Relaxed point defects in Be2SiGeAs4 (I-4)

Each is one defect in a periodic cell, named by the atoms that it adds and removes. Nearby atoms may have rearranged, and its site needn't be the most stable one. Unless it was free, the lattice is the bulk crystal's, which may come from another functional.

One interstitial H atom (As16Be8Ge4HSi4), relaxed in r2SCAN+rVV10 with the lattice free:
33
Lattice="5.3616 5.3571 0 0.0239 -5.381 -10.6841 -10.7231 -10.7141 -21.3682" pbc="T T T"
As -9.506 -14.729 -30.767
Si -5.355 -10.751 -26.74
Be -2.678 -8.073 -26.735
As -6.82 -12.056 -25.43
Be -8.051 -10.738 -24.08
Ge -5.37 -8.06 -24.081
As -6.748 -9.525 -22.714
As -3.992 -6.595 -22.714
Si -2.668 -8.064 -21.413
Be -0.013 -5.41 -21.416
H -5.37 -8.06 -20.255
As -4.125 -9.412 -20.11
As -6.615 -6.708 -20.11
Be -5.37 -8.06 -18.709
Ge -2.689 -5.381 -18.745
As -4.058 -6.842 -17.373
As -1.321 -3.921 -17.373
Be -2.677 -8.071 -16.051
Si 0 -5.392 -16.056
As -1.47 -6.69 -14.741
As -3.909 -4.073 -14.741
Be -2.689 -5.381 -13.378
Ge -0.009 -2.703 -13.39
As -1.382 -4.167 -12.019
As 1.365 -1.239 -12.019
Be 0.02 -5.377 -10.732
Si 2.675 -2.723 -10.728
As -1.234 -1.391 -9.399
Be -0.009 -2.703 -8.033
Ge 2.672 -0.024 -7.988
As 1.285 -1.496 -6.651
As 4.059 1.447 -6.651
As 1.441 1.294 -4.062
